Relaxed structures: P4/nmm NaMgAs(001) on I-42d CuGaS2(110)

6 cells of NaMgAs(001) on 3 of CuGaS2(110), with [110] along [1-11]; the film is strained by +4.3% and −1.3% in the plane and −0.7% along its normal. The learned potential PET-MAD placed the film on the substrate, for up to three pairs of terminations. DFT then relaxed up to 6 Å on each side of the interface, with the rest of the substrate held and the rest of the film rigid, and the same atoms of each slab alone.

The interface (36 As, 36 Cu, 36 Ga, 36 Mg, 36 Na and 72 S atoms), relaxed in r2SCAN+rVV10:
252
Lattice="6.4373 0 0 0.2435 18.2918 0 0 0 56" pbc="T T F"
S 3.248 2.337 6.899
S 1.183 8.434 6.899
S 5.556 14.531 6.899
S 5.389 5.406 7.224
S 3.324 11.504 7.224
S 1.26 17.601 7.224
Ga 2.929 0.373 7.744
Ga 0.864 6.47 7.744
Ga 5.237 12.568 7.744
Cu 5.068 3.237 7.753
Cu 3.003 9.334 7.753
Cu 0.939 15.431 7.753
Cu 2.353 2.87 8.921
Cu 0.289 8.968 8.921
Cu 4.661 15.065 8.921
S 0.088 2.283 9.132
S 2.195 5.25 9.099
Ga 4.312 6.092 9.096
S 4.461 8.38 9.132
S 6.568 11.347 9.099
Ga 2.247 12.189 9.096
S 2.397 14.477 9.132
S 4.503 17.445 9.099
Ga 6.62 18.287 9.096
S 3.263 2.287 10.965
Ga 5.424 3.061 10.975
S 5.42 5.346 10.983
Cu 1.143 6.093 10.961
S 1.199 8.384 10.965
Ga 3.359 9.158 10.975
S 3.355 11.443 10.983
Cu 5.516 12.19 10.961
S 5.572 14.482 10.965
Ga 1.295 15.255 10.975
S 1.29 17.541 10.983
Cu 3.451 18.287 10.961
S 2.218 5.337 12.85
S 0.153 11.434 12.85
S 4.526 17.531 12.85
Cu 0 0 12.851
S 6.467 2.285 12.853
Ga 2.186 3.049 12.851
Cu 4.373 6.097 12.851
S 4.402 8.382 12.853
Ga 0.122 9.146 12.851
Cu 2.308 12.194 12.851
S 2.337 14.48 12.853
Ga 4.495 15.243 12.851
Ga 3.219 0 14.727
S 3.25 2.288 14.729
Cu 5.405 3.049 14.727
S 5.434 5.334 14.725
Ga 1.154 6.097 14.727
S 1.185 8.385 14.729
Cu 3.34 9.146 14.727
S 3.37 11.431 14.725
Ga 5.527 12.194 14.727
S 5.558 14.482 14.729
Cu 1.276 15.243 14.727
S 1.305 17.528 14.725
Ga 0 0 16.603
S 0.031 2.288 16.601
Cu 2.186 3.049 16.603
S 2.216 5.334 16.605
Ga 4.373 6.097 16.603
S 4.404 8.385 16.601
Cu 0.122 9.146 16.603
S 6.588 11.431 16.605
Ga 2.308 12.194 16.603
S 2.34 14.482 16.601
Cu 4.495 15.243 16.603
S 4.524 17.528 16.605
Cu 3.219 0 18.479
S 3.248 2.285 18.477
Ga 5.405 3.049 18.479
S 5.436 5.337 18.48
Cu 1.154 6.097 18.479
S 1.183 8.382 18.477
Ga 3.34 9.146 18.479
S 3.372 11.434 18.48
Cu 5.527 12.194 18.479
S 5.556 14.48 18.477
Ga 1.276 15.243 18.479
S 1.307 17.531 18.48
Cu 0 0 20.354
S 6.467 2.285 20.356
Ga 2.186 3.049 20.354
S 2.218 5.337 20.353
Cu 4.373 6.097 20.354
S 4.402 8.382 20.356
Ga 0.122 9.146 20.354
S 0.153 11.434 20.353
Cu 2.308 12.194 20.354
S 2.337 14.48 20.356
Ga 4.495 15.243 20.354
S 4.526 17.531 20.353
Ga 3.219 0 22.23
S 3.25 2.288 22.232
Cu 5.405 3.049 22.23
S 5.434 5.334 22.229
Ga 1.154 6.097 22.23
S 1.185 8.385 22.232
Cu 3.34 9.146 22.23
S 3.37 11.431 22.229
Ga 5.527 12.194 22.23
S 5.558 14.482 22.232
Cu 1.276 15.243 22.23
S 1.305 17.528 22.229
Ga 0.015 0.045 24.099
S 0.049 2.309 24.133
S 2.259 5.257 24.055
Ga 4.386 6.066 24.111
S 4.406 8.371 24.064
Cu 6.54 9.161 24.103
S 0.167 11.45 24.104
Ga 2.317 12.24 24.066
S 2.304 14.517 24.09
Cu 4.464 15.274 24.094
S 4.529 17.566 24.145
Cu 2.272 2.944 24.311
S 5.51 5.289 25.943
Cu 1.261 5.939 25.948
S 1.228 8.255 25.865
Ga 3.302 9.152 25.91
S 3.392 11.444 25.924
Ga 1.132 15.263 25.929
S 5.475 14.379 25.956
S 1.332 17.546 25.983
Ga 5.417 2.973 26.075
Cu 5.627 12.028 26.124
Cu 3.596 18.186 26.227
S 3.252 2.267 26.29
Ga 6.31 9.537 27.066
Ga 4.067 15.659 27.184
Cu 4.076 6.275 27.305
Cu 1.909 12.389 27.276
Cu 6.206 0.184 27.541
S 4.433 8.46 27.749
S 2.191 14.555 27.822
S 2.135 5.488 27.94
S 0.078 2.355 27.975
S 6.559 11.44 28.12
S 4.587 17.507 28.206
Ga 2.227 3.284 28.377
Na 5.406 4.286 29.566
Na 2.571 7.139 29.995
Na 2.393 0.056 30.062
Na 6.225 15.64 30.177
Na 5.589 9.791 30.251
Na 2.682 12.678 30.295
As 2.655 3.318 30.849
As 5.827 6.697 31.09
As 5.866 0.267 31.163
As 2.664 9.694 31.318
As 5.925 12.684 31.359
As 2.764 15.636 31.363
Mg 0.968 5.032 32.448
Mg 0.977 1.903 32.527
Mg 4.289 1.889 32.495
Mg 4.275 5.058 32.534
Mg 1.021 8.095 32.715
Mg 4.241 8.086 32.749
Mg 4.439 17.184 32.744
Mg 1.068 11.139 32.825
Mg 4.295 11.149 32.846
Mg 1.204 17.191 32.833
Mg 1.126 14.173 32.856
Mg 4.354 14.179 32.853
As 5.841 3.5 34
As 2.606 6.4 34.093
As 2.623 0.573 34.172
As 5.884 9.543 34.295
As 2.709 12.634 34.347
As 5.985 15.716 34.353
Na 5.784 0.445 35.285
Na 2.606 3.494 35.285
Na 5.865 6.543 35.285
Na 2.687 9.591 35.285
Na 5.946 12.64 35.285
Na 2.768 15.688 35.285
Na 2.566 0.446 37.178
Na 5.825 3.495 37.178
Na 2.647 6.544 37.178
Na 5.906 9.592 37.178
Na 2.728 12.641 37.178
Na 5.987 15.69 37.178
As 5.785 0.445 38.234
As 2.607 3.493 38.234
As 5.866 6.542 38.234
As 2.688 9.591 38.234
As 5.947 12.639 38.234
As 2.769 15.688 38.234
Mg 0.976 1.971 39.749
Mg 4.236 5.019 39.749
Mg 1.058 8.068 39.749
Mg 4.317 11.117 39.749
Mg 1.139 14.165 39.749
Mg 4.398 17.214 39.749
Mg 4.195 1.971 39.754
Mg 1.017 5.019 39.754
Mg 4.276 8.068 39.754
Mg 1.098 11.117 39.754
Mg 4.357 14.165 39.754
Mg 1.179 17.214 39.754
As 2.565 0.445 41.268
As 5.824 3.494 41.268
As 2.646 6.542 41.268
As 5.905 9.591 41.268
As 2.727 12.64 41.268
As 5.987 15.688 41.268
Na 5.784 0.445 42.324
Na 2.606 3.494 42.324
Na 5.865 6.543 42.324
Na 2.687 9.591 42.324
Na 5.946 12.64 42.324
Na 2.768 15.688 42.324
Na 2.566 0.446 44.216
Na 5.825 3.495 44.216
Na 2.647 6.544 44.216
Na 5.906 9.592 44.216
Na 2.728 12.641 44.216
Na 5.987 15.69 44.216
As 5.775 0.446 45.239
As 2.597 3.495 45.239
As 5.856 6.543 45.239
As 2.678 9.592 45.239
As 5.937 12.641 45.239
As 2.759 15.689 45.239
Mg 0.964 1.972 46.737
Mg 4.18 1.97 46.742
Mg 1.002 5.019 46.742
Mg 4.223 5.021 46.737
Mg 1.045 8.069 46.737
Mg 4.261 8.067 46.742
Mg 1.083 11.116 46.742
Mg 4.305 11.118 46.737
Mg 1.127 14.166 46.737
Mg 4.342 14.164 46.742
Mg 1.164 17.213 46.742
Mg 4.386 17.215 46.737
As 2.55 0.447 48.269
As 5.809 3.496 48.269
As 2.631 6.544 48.269
As 5.89 9.593 48.269
As 2.712 12.642 48.269
As 5.971 15.69 48.269
Na 5.773 0.451 49.183
Na 2.595 3.5 49.183
Na 5.854 6.548 49.183
Na 2.676 9.597 49.183
Na 5.936 12.646 49.183
Na 2.757 15.694 49.183

The strained slab of P4/nmm NaMgAs(001) alone (36 As, 36 Mg and 36 Na atoms), relaxed in r2SCAN+rVV10:
108
Lattice="6.4373 0 0 0.2435 18.2918 0 0 0 32" pbc="T T F"
Na 2.566 0.456 6.572
Na 5.825 3.505 6.572
Na 2.647 6.554 6.572
Na 5.906 9.602 6.572
Na 2.728 12.651 6.572
Na 5.987 15.699 6.572
As 5.782 0.452 7.481
As 2.604 3.5 7.481
As 5.863 6.549 7.481
As 2.685 9.597 7.481
As 5.944 12.646 7.481
As 2.766 15.695 7.481
Mg 0.976 1.976 9.005
Mg 4.195 1.976 9.011
Mg 1.017 5.025 9.011
Mg 4.235 5.025 9.005
Mg 1.057 8.074 9.005
Mg 4.276 8.074 9.011
Mg 1.098 11.122 9.011
Mg 4.316 11.122 9.005
Mg 1.138 14.171 9.005
Mg 4.357 14.171 9.011
Mg 1.179 17.22 9.011
Mg 4.397 17.22 9.005
As 2.567 0.451 10.507
As 5.826 3.5 10.507
As 2.648 6.549 10.507
As 5.907 9.597 10.507
As 2.729 12.646 10.507
As 5.988 15.694 10.507
Na 5.787 0.45 11.53
Na 2.609 3.498 11.53
Na 5.868 6.547 11.53
Na 2.69 9.596 11.53
Na 5.949 12.644 11.53
Na 2.771 15.693 11.53
Na 2.569 0.451 13.423
Na 5.828 3.5 13.423
Na 2.65 6.548 13.423
Na 5.909 9.597 13.423
Na 2.731 12.645 13.423
Na 5.99 15.694 13.423
As 5.788 0.449 14.479
As 2.61 3.498 14.479
As 5.869 6.546 14.479
As 2.691 9.595 14.479
As 5.95 12.644 14.479
As 2.772 15.692 14.479
Mg 0.979 1.975 15.994
Mg 4.198 1.976 15.998
Mg 1.02 5.024 15.998
Mg 4.239 5.024 15.994
Mg 1.061 8.073 15.994
Mg 4.279 8.073 15.998
Mg 1.101 11.121 15.998
Mg 4.32 11.121 15.994
Mg 1.142 14.17 15.994
Mg 4.361 14.17 15.998
Mg 1.182 17.219 15.998
Mg 4.401 17.218 15.994
As 2.568 0.45 17.513
As 5.827 3.498 17.513
As 2.649 6.547 17.513
As 5.908 9.596 17.513
As 2.73 12.644 17.513
As 5.989 15.693 17.513
Na 5.787 0.45 18.568
Na 2.609 3.498 18.568
Na 5.868 6.547 18.568
Na 2.69 9.596 18.568
Na 5.949 12.644 18.568
Na 2.771 15.693 18.568
Na 2.569 0.451 20.461
Na 5.828 3.5 20.461
Na 2.65 6.548 20.461
Na 5.909 9.597 20.461
Na 2.731 12.645 20.461
Na 5.99 15.694 20.461
As 5.778 0.451 21.484
As 2.6 3.499 21.484
As 5.859 6.548 21.484
As 2.681 9.597 21.484
As 5.94 12.645 21.484
As 2.762 15.694 21.484
Mg 0.967 1.977 22.981
Mg 4.183 1.974 22.987
Mg 1.005 5.023 22.987
Mg 4.226 5.025 22.981
Mg 1.048 8.074 22.981
Mg 4.264 8.072 22.987
Mg 1.086 11.12 22.987
Mg 4.308 11.122 22.981
Mg 1.129 14.171 22.981
Mg 4.345 14.169 22.987
Mg 1.167 17.218 22.987
Mg 4.389 17.22 22.981
As 2.553 0.452 24.514
As 5.812 3.5 24.514
As 2.634 6.549 24.514
As 5.893 9.598 24.514
As 2.715 12.646 24.514
As 5.974 15.695 24.514
Na 5.776 0.456 25.428
Na 2.598 3.504 25.428
Na 5.857 6.553 25.428
Na 2.679 9.602 25.428
Na 5.939 12.65 25.428
Na 2.76 15.699 25.428
